Relaxed surfaces of Zn7Mg4Al10 (P-3)

Miller indices refer to the conventional cell with roughly a = 5.0 Å, c = 15.6 Å. A slab's termination, or an adsorbate's site, needn't be the most stable one. Unless it was free, the lattice is the bulk crystal's, which may come from another functional.

A (0001) slab with Cl added as an adsorbate (Al10ClMg4Zn7), relaxed in r2SCAN with the first 15 atoms held:
22
Lattice="5.0633 0 0 -2.5316 4.3849 0 0 0 28.2186" pbc="T T F"
Zn -0.034 1.46 5.882
Zn 1.285 3.625 5.882
Zn -1.25 3.685 5.882
Mg 2.532 1.462 7.37
Al 0 0 8.205
Al 0 2.923 8.205
Al 3.366 0.034 10.383
Al 0.878 1.453 10.383
Al 3.351 2.898 10.383
Al -0.819 1.487 12.637
Al 1.653 2.932 12.637
Al -0.834 4.351 12.637
Al 0 0 14.825
Al 2.532 1.462 14.816
Mg 0 2.923 15.39
Zn 3.747 0.705 17.059
Zn 1.254 0.797 17.1
Zn 2.583 2.935 17.184
Mg 0.009 2.948 18.77
Zn -0.034 0.11 19.216
Mg 2.545 1.496 19.763
Cl -0.186 3.953 21.175

A (0001) slab with Cl added as an adsorbate (Al10ClMg4Zn7), relaxed in r2SCAN with the first 15 atoms held:
22
Lattice="5.0633 0 0 -2.5316 4.3849 0 0 0 28.2186" pbc="T T F"
Zn -0.034 1.46 5.882
Zn 1.285 3.625 5.882
Zn -1.25 3.685 5.882
Mg 2.532 1.462 7.37
Al 0 0 8.205
Al 0 2.923 8.205
Al 3.366 0.034 10.383
Al 0.878 1.453 10.383
Al 3.351 2.898 10.383
Al -0.819 1.487 12.637
Al 1.653 2.932 12.637
Al -0.834 4.351 12.637
Al 0 0 14.825
Al 2.532 1.462 14.816
Mg 0 2.923 15.39
Zn 1.252 0.752 17.106
Zn 2.553 2.9 17.101
Zn 3.774 0.69 17.187
Mg -0.016 2.913 18.578
Zn -2.419 4.303 19.362
Mg 2.486 1.469 19.784
Cl 3.919 0.607 21.421

A (0001) slab with OH added as an adsorbate (Al10HMg4OZn7), relaxed in r2SCAN with the first 15 atoms held:
23
Lattice="5.0633 0 0 -2.5316 4.3849 0 0 0 28.2186" pbc="T T F"
Zn -0.034 1.46 5.882
Zn 1.285 3.625 5.882
Zn -1.25 3.685 5.882
Mg 2.532 1.462 7.37
Al 0 0 8.205
Al 0 2.923 8.205
Al 3.366 0.034 10.383
Al 0.878 1.453 10.383
Al 3.351 2.898 10.383
Al -0.819 1.487 12.637
Al 1.653 2.932 12.637
Al -0.834 4.351 12.637
Al 0 0 14.825
Al 2.532 1.462 14.816
Mg 0 2.923 15.39
Zn 3.768 0.68 17.072
Zn 1.25 0.764 17.089
Zn 2.561 2.911 17.178
Mg -0.015 2.899 18.731
Zn 0.134 0.007 19.372
Mg 2.509 1.431 19.657
O 0.711 4.078 20.263
H 0.671 3.734 21.162
